Relaxed point defects in PdPt5 (P-3m1)

Each is one defect in a periodic cell, named by the atoms that it adds and removes. Nearby atoms may have rearranged, and its site needn't be the most stable one. Unless it was free, the lattice is the bulk crystal's, which may come from another functional.

One interstitial C atom (CPd6Pt30, net moment 2.8 μB), relaxed in r2SCAN with the lattice free:
37
Lattice="-4.1708 -2.408 0 4.1708 -2.408 0 0 -0.0001 27.6706" pbc="T T T"
C -4.169 -2.409 -0.001
Pd -2.778 -3.212 1.216
Pd 0.002 -3.21 1.216
Pd -1.389 -0.804 1.216
Pt -1.388 -2.409 3.519
Pt 1.392 -2.409 3.519
Pt -4.169 -2.409 3.566
Pt -1.392 -4.011 5.839
Pt -2.774 -1.604 5.839
Pt 0.002 -1.611 5.839
Pt -2.778 -3.212 8.126
Pt 0.002 -3.21 8.126
Pt -1.389 -0.804 8.126
Pt -4.169 -2.409 10.408
Pt -1.388 -2.409 10.41
Pt 1.392 -2.409 10.41
Pt -1.389 -4.014 12.693
Pt -2.778 -1.606 12.693
Pt 0.002 -1.607 12.693
Pt -2.778 -3.212 14.976
Pt 0.002 -3.211 14.976
Pt -1.389 -0.804 14.976
Pt -4.169 -2.409 17.26
Pt -1.388 -2.409 17.259
Pt 1.392 -2.409 17.259
Pt -1.389 -4.013 19.542
Pt -2.778 -1.605 19.542
Pt 0.002 -1.607 19.542
Pt -2.774 -3.214 21.829
Pt 0.002 -3.206 21.829
Pt -1.392 -0.806 21.829
Pt -4.169 -2.409 24.103
Pt -1.388 -2.409 24.15
Pt 1.392 -2.409 24.15
Pd -1.389 -4.014 26.453
Pd -2.778 -1.606 26.453
Pd 0.002 -1.607 26.453
